Relaxed surfaces of HoPtIn (P-62m)

Miller indices refer to the conventional cell with roughly a = 7.6 Å, c = 3.8 Å. A slab's termination, or an adsorbate's site, needn't be the most stable one. Unless it was free, the lattice is the bulk crystal's, which may come from another functional.

A (11-21) slab (12 Ho, 12 In and 12 Pt atoms), relaxed in PBEsol with the first 18 atoms held:
36
Lattice="8.4549 0 0 -1.6892 8.2844 0 0 0 24.6991" pbc="T T F"
Pt 1.692 2.072 10.344
In 6.725 8.235 10.409
Ho 4.754 5.821 10.852
In 4.312 2.565 10.98
In 1.652 4.737 10.98
Ho 7.408 2.911 11.427
Ho 1.372 7.841 11.427
Pt 5.92 0.347 11.681
Pt -0.843 5.869 11.681
Pt 3.384 4.144 13.018
In 1.652 2.022 13.083
Ho 6.446 7.893 13.526
In 6.004 4.637 13.654
In 3.344 6.809 13.654
Ho 4.754 1.628 14.101
Ho 0.645 4.983 14.101
Pt 7.612 2.419 14.355
Pt 0.849 7.941 14.355
In 4.968 6.083 7.602
Pt 6.628 8.116 7.773
In 2.528 0.437 8.134
In -0.077 2.565 8.134
Ho 3.05 3.734 8.338
Ho 5.723 0.734 8.819
Ho -0.424 5.754 8.819
Pt 5.89 3.756 8.985
Pt 2.504 6.522 8.985
Pt 5.112 6.259 15.721
In 3.403 4.167 15.91
Ho 1.461 1.788 16.107
In 6.893 0.56 16.527
In -0.828 6.866 16.527
Ho 6.537 3.768 16.609
Ho 2.386 7.158 16.609
Pt 4.415 1.731 16.754
Pt 0.814 4.672 16.754

A (21-30) slab (15 Ho, 15 In and 15 Pt atoms), relaxed in PBEsol with the first 13 atoms held:
45
Lattice="3.7824 0 0 0 20.0062 0 0 0 26.8906" pbc="T T F"
Pt 0 0 11.795
Pt 1.891 15.719 12.62
Ho 0 2.894 12.798
In 1.891 8.644 12.972
Pt 1.891 11.432 13.445
In 1.891 5.271 13.621
In 1.891 0.375 13.742
Ho 0 13.711 13.738
Ho 0 17.691 13.8
Pt 0 7.145 14.27
Pt 1.891 2.858 15.095
Ho 0 10.039 15.273
In 1.891 15.789 15.447
Pt 1.891 1.328 7.935
In 1.891 14.433 8.036
Ho 0 8.46 8.146
In 1.891 11.059 8.489
In 1.891 5.962 8.579
Pt 1.891 17.109 8.706
Ho 0 19.38 8.826
Ho 0 3.343 8.904
Pt 0 12.866 9.272
Pt 1.891 8.57 10.133
Ho 0 15.778 10.376
In 1.891 1.499 10.608
Pt 1.891 4.276 10.929
Ho 0 6.538 11.246
In 1.891 13.222 11.237
In 1.891 18.156 11.223
Ho 0 10.576 11.328
Pt 1.891 18.551 15.952
In 1.891 7.57 16.137
In 1.891 12.392 16.088
Ho 0 0.885 16.265
Ho 0 4.823 16.258
Pt 0 14.268 16.682
Pt 1.891 9.988 17.643
Ho 0 17.144 17.58
In 1.891 3.042 18.222
Pt 1.891 5.766 18.163
Ho 0 7.947 18.538
Ho 0 11.829 18.606
In 1.891 14.532 18.713
In 1.891 19.403 18.766
Pt 0 1.269 18.902

A (11-20) slab (9 Ho, 9 In and 9 Pt atoms), relaxed in PBEsol with the first 9 atoms held:
27
Lattice="3.7824 0 0 0 13.0972 0 0 0 25.876" pbc="T T F"
In 1.891 1.717 11.451
In 1.891 11.38 11.451
Pt 0 0 12.442
Pt 1.891 4.366 12.442
Pt 1.891 8.731 12.442
Ho 0 6.549 13.161
Ho 0 2.652 13.973
Ho 0 10.445 13.973
In 1.891 0 14.425
In 1.891 4.795 7.651
In 1.891 8.302 7.651
Pt 0 6.549 8.61
Pt 1.891 2.27 8.81
Pt 1.891 10.827 8.81
Ho 0 0 9.356
Ho 0 3.892 10.205
Ho 0 9.205 10.205
In 1.891 6.549 10.612
In 1.891 4.83 15.204
In 1.891 8.267 15.204
Pt 0 6.549 16.144
Pt 1.891 2.181 16.285
Pt 1.891 10.916 16.285
Ho 0 0 16.905
Ho 0 3.827 17.555
Ho 0 9.27 17.555
In 1.891 6.549 18.19

A (20-21) slab (30 Ho, 30 In and 30 Pt atoms), relaxed in PBEsol with the first 28 atoms held:
90
Lattice="10.6961 0 0 5.3503 14.147 0 0 0 27.7179" pbc="T T F"
Pt 9.361 3.537 11.796
Pt 6.688 10.611 11.796
Ho 7.515 1.203 11.854
Ho 4.842 8.276 11.854
In 12.737 6.735 12.621
In 10.064 13.808 12.621
Ho 9.616 6.038 13.389
Pt 6.688 6.569 13.446
Ho 6.943 13.112 13.389
Pt 14.711 13.642 13.446
In 7.389 3.852 13.798
In 4.716 10.925 13.798
In 2.611 2.046 13.92
Pt 5.35 2.022 13.859
Ho 4.268 4.886 13.859
In 10.634 9.12 13.92
Pt 13.374 9.095 13.859
Ho 12.291 11.96 13.859
Ho 10.19 2.214 14.329
Pt 12.036 4.548 14.272
Ho 7.518 9.287 14.329
Pt 9.363 11.622 14.272
In 7.389 0.672 15.097
In 4.716 7.746 15.097
Pt 1.34 0.506 15.922
Ho 12.291 7.049 15.864
Pt 9.363 7.58 15.922
Ho 9.618 14.123 15.864
In 7.155 4.775 7.805
Ho 4.113 3.974 8.626
In 5.135 7.041 8.636
Ho 12.222 11.022 8.649
In 1.938 1.62 8.71
In 9.969 8.745 8.714
In 13.173 14.13 8.723
Pt 12.007 4.345 8.764
Pt 9.388 11.469 8.776
Pt 10.44 0.013 9.027
Pt 7.806 7.112 8.969
Ho 9.499 2.738 9.071
Ho 6.813 9.833 9.066
Pt 6.613 2.473 9.297
Pt 3.928 9.438 9.436
Ho 4.818 0.104 9.459
Ho 12.816 7.164 9.451
In 9.961 5.739 9.989
In 7.303 12.833 9.984
Pt 3.979 5.548 10.946
Ho 14.915 12.102 10.858
Pt 12.013 12.617 10.946
Ho 6.892 5.056 10.969
Pt 2.685 0.974 11.363
In 4.709 2.8 11.357
Ho 1.582 3.851 11.411
Pt 10.699 8.024 11.355
In 12.697 9.887 11.387
Ho 9.595 10.934 11.417
In 10.67 1.028 11.508
In 7.994 8.111 11.491
In 10.036 4.836 16.227
In 7.369 11.911 16.209
Ho 6.97 5.893 16.31
In 13.354 10.14 16.33
Ho 14.989 12.966 16.299
In 5.319 3.026 16.362
Pt 8.05 2.992 16.358
Pt 5.384 10.068 16.357
Ho 2.189 3.274 16.754
Pt 4.05 5.571 16.769
Pt 12.064 12.639 16.776
Ho 10.229 10.335 16.855
In 10.111 1.753 17.737
In 7.449 8.848 17.727
Ho 7.017 0.941 18.266
Ho 4.376 8.013 18.262
Pt 12.22 8.529 18.286
Pt 4.093 1.523 18.419
Ho 9.808 6.913 18.649
Ho 7.091 13.966 18.65
Pt 10.865 4.208 18.743
Pt 8.189 11.304 18.694
Pt 14.791 13.481 18.941
In 8.167 4.003 19.008
Pt 6.848 6.466 18.955
In 5.476 11.061 19.003
In 10.179 13.009 18.981
Ho 5.002 4.307 19.087
In 12.905 5.929 19.09
Ho 12.952 11.302 19.07
In 2.195 2.899 19.921

A (21-31) slab (15 Ho, 15 In and 15 Pt atoms), relaxed in PBEsol with the first 17 atoms held:
45
Lattice="8.4549 0 0 0.0029 10.6961 0 0 0 25.401" pbc="T T F"
Ho 4.754 6.432 11.418
Ho 1.372 8.531 11.469
Pt 4.23 9.36 11.518
In 1.652 5.414 11.812
Pt 1.692 2.675 11.863
Pt 7.612 6.686 12.208
In 4.312 3.311 12.355
In 8.414 0.637 12.457
Ho 7.408 3.758 12.702
Ho 3.062 0.509 13.54
Ho 6.446 9.106 13.489
Pt 5.92 1.338 13.589
Pt 3.384 5.349 13.934
In 3.344 8.089 13.883
Pt 0.849 9.361 14.279
In 6.004 5.985 14.426
In 1.652 3.311 14.528
In 6.796 10.664 7.635
Pt 6.674 7.902 7.937
In 4.978 5.903 8.19
In 0.861 8.631 8.176
Pt 4.416 1.142 8.335
Ho 4.103 9.034 8.71
Ho 3.139 3.694 9.429
Pt 2.536 6.67 9.444
Ho 8.049 5.931 9.469
In 8.358 2.742 9.585
Pt 8.424 0.038 9.8
In 2.55 0.625 10.218
Pt 5.913 4.04 10.152
In 6.761 8.71 10.482
Ho 5.722 1.084 10.666
Ho 0.649 6.426 14.741
Ho 8.172 1.118 15.492
Ho 4.794 3.16 15.578
Pt 7.587 3.997 15.709
Pt 5.091 8.035 16.025
In 5.115 0.042 16.135
Pt 2.604 1.329 16.215
In 7.638 8.837 16.647
Ho 2.355 9.122 16.675
In 3.446 5.959 16.758
Ho 1.331 3.794 17.41
Ho 6.589 5.938 17.437
Pt 0.829 6.685 17.416

A (10-11) slab (12 Ho, 12 In and 12 Pt atoms), relaxed in PBEsol with the first 14 atoms held:
36
Lattice="7.5617 0 0 3.7808 7.5625 0 0 0 28.1302" pbc="T T F"
In 10.351 7.021 11.804
Pt 7.562 6.618 12.037
Ho 4.499 1.892 12.583
Pt 7.562 1.892 12.583
Pt 3.781 4.728 13.129
In 6.57 4.325 13.362
Ho 5.312 7.158 13.909
In 1.983 2.838 14.221
Ho 9.093 6.08 14.532
In 6.57 1.351 15.08
Pt 3.781 0.948 15.312
Ho 4.499 3.784 15.858
Pt 7.562 3.784 15.858
Pt 3.781 6.62 16.404
In 5.782 6.361 7.809
Ho 1.5 2.281 8.213
In 2.915 5.126 8.483
Pt 7.748 4.741 8.862
Pt 7.569 0.02 9.222
Ho 8.377 7.508 9.4
In 6.475 2.453 9.912
Pt 3.695 2.756 9.891
Ho 5.3 5.193 10.717
In 1.951 0.869 10.971
Ho 9.072 4.153 11.282
In 6.595 6.222 16.61
Ho 1.529 1.528 17.122
In 9.524 4.788 17.464
Ho 5.341 0.397 17.854
In 6.445 3.256 18.464
Pt 3.686 2.893 18.574
Ho 4.573 5.75 19.004
Pt 7.55 5.704 19.152
Pt 7.793 1.023 19.446
In 2.915 0.521 19.978
Ho 9.021 3.413 20.174

A (20-21) slab (15 Ho, 15 In and 15 Pt atoms), relaxed in PBEsol with the first 15 atoms held:
45
Lattice="7.5617 0 0 3.7808 10.0056 0 0 0 26.9506" pbc="T T F"
In 1.983 1.43 11.854
Ho 5.312 8.27 12.621
Pt 3.781 5.718 12.679
In 6.57 5.414 13.031
Ho 4.499 2.86 13.092
Pt 7.562 2.86 13.092
In 6.57 0.306 13.152
Pt 3.781 0.001 13.504
Ho 9.093 7.455 13.562
In 1.983 4.29 14.329
Ho 1.531 1.124 15.097
Pt 3.781 8.578 15.155
In 6.57 8.273 15.507
Ho 4.499 5.72 15.567
Pt 7.562 5.72 15.567
Ho 5.346 2.448 7.874
In 2.802 4.447 7.9
In 10.497 9.554 7.951
Pt 7.738 9.961 8.001
Pt 3.64 6.922 8.25
Ho 8.346 6.986 8.274
Ho 1.618 1.663 8.689
Pt 7.664 4.149 8.672
In 5.701 8.494 9.179
Ho 5.283 5.366 10.083
Pt 3.785 2.827 10.164
In 6.577 2.49 10.623
Pt 3.84 9.972 10.602
Ho 8.285 9.965 10.647
In 10.358 7.474 10.735
Pt 7.56 7.112 10.969
Ho 9.093 4.585 11.091
In 6.603 3.169 15.595
Ho 5.28 0.35 15.993
Pt 3.772 2.893 15.998
In 9.465 7.227 16.929
Ho 1.573 4.048 17.49
Pt 7.591 1.526 17.664
Ho 4.547 8.73 17.897
Pt 7.489 8.796 18.01
Pt 3.913 5.819 18.2
In 6.692 6.206 18.237
In 2.766 1.292 18.272
Ho 5.292 3.34 18.316
In 5.625 0.254 19.173

A (21-31) slab (30 Ho, 30 In and 30 Pt atoms), relaxed in PBEsol with the first 34 atoms held:
90
Lattice="8.4549 0 0 0.0058 21.3922 0 0 0 25.7955" pbc="T T F"
Ho 5.716 1.083 11.025
Ho 5.719 11.779 11.025
Ho 4.754 6.432 11.812
Ho 4.757 17.128 11.812
Ho 1.372 8.531 11.864
Pt 4.23 9.36 11.912
Ho 1.375 19.227 11.864
Pt 4.233 20.056 11.912
In 1.652 5.414 12.207
In 1.654 16.11 12.207
Pt 1.692 2.675 12.257
Pt 1.695 13.371 12.257
Pt 7.612 6.686 12.603
Pt 7.615 17.382 12.603
In 4.312 3.311 12.75
In 4.315 14.007 12.75
In 8.414 0.637 12.851
In 8.417 11.333 12.851
Ho 7.408 3.758 13.096
Ho 7.411 14.454 13.096
Ho 3.062 0.509 13.935
Ho 6.446 9.106 13.883
Ho 3.064 11.205 13.935
Ho 6.449 19.802 13.883
Pt 5.92 1.338 13.983
Pt 5.922 12.034 13.983
Pt 3.384 5.349 14.329
In 3.344 8.089 14.278
Pt 3.387 16.045 14.329
In 3.347 18.785 14.278
Pt 0.849 9.361 14.674
Pt 0.852 20.057 14.674
In 6.004 5.985 14.821
In 6.007 16.681 14.821
Ho 1.401 1.131 7.849
Ho 6.426 3.091 7.925
In 6.753 21.34 7.871
Pt 0.782 3.815 7.982
In 6.783 10.653 8.018
Pt 6.654 7.889 8.303
Pt 6.671 18.645 8.322
In 0.908 19.276 8.449
In 4.9 5.915 8.477
Pt 4.256 1.269 8.592
In 0.828 8.629 8.582
In 4.991 16.631 8.602
Pt 4.404 11.828 8.713
Ho 4.096 9.022 9.105
Ho 4.066 19.763 9.057
Ho 3.065 3.744 9.739
Ho 8.057 5.868 9.767
Pt 2.508 6.706 9.815
Ho 3.132 14.404 9.833
Pt 2.538 17.359 9.839
Ho 8.067 16.626 9.867
In 8.359 13.442 9.982
Pt 0.026 21.387 10.148
Pt 8.414 10.74 10.193
In 8.372 2.706 10.268
Pt 5.906 4.011 10.51
Pt 5.897 14.733 10.514
In 2.545 11.327 10.612
In 2.606 0.618 10.738
In 6.762 8.687 10.853
In 6.759 19.421 10.864
In 1.667 3.346 14.848
Ho 0.651 6.435 15.128
In 1.697 14.064 15.076
Ho 0.634 17.16 15.087
Pt 7.577 14.665 15.768
Ho 8.201 1.165 15.883
Ho 8.213 11.806 15.857
Ho 4.814 13.834 15.88
Ho 4.815 3.206 15.954
Pt 7.609 4.014 16.094
Pt 5.158 18.922 16.31
Pt 5.121 8.04 16.416
In 5.199 10.736 16.548
Pt 2.707 11.914 16.492
In 5.203 0.198 16.607
Pt 2.656 1.413 16.605
In 7.672 8.834 17.044
In 3.478 16.917 16.955
In 7.665 19.502 17.015
Ho 2.417 20.042 16.997
Ho 2.403 9.099 17.058
In 3.472 5.969 17.151
Ho 1.364 3.802 17.778
Ho 6.615 5.945 17.838
Pt 0.858 6.691 17.805
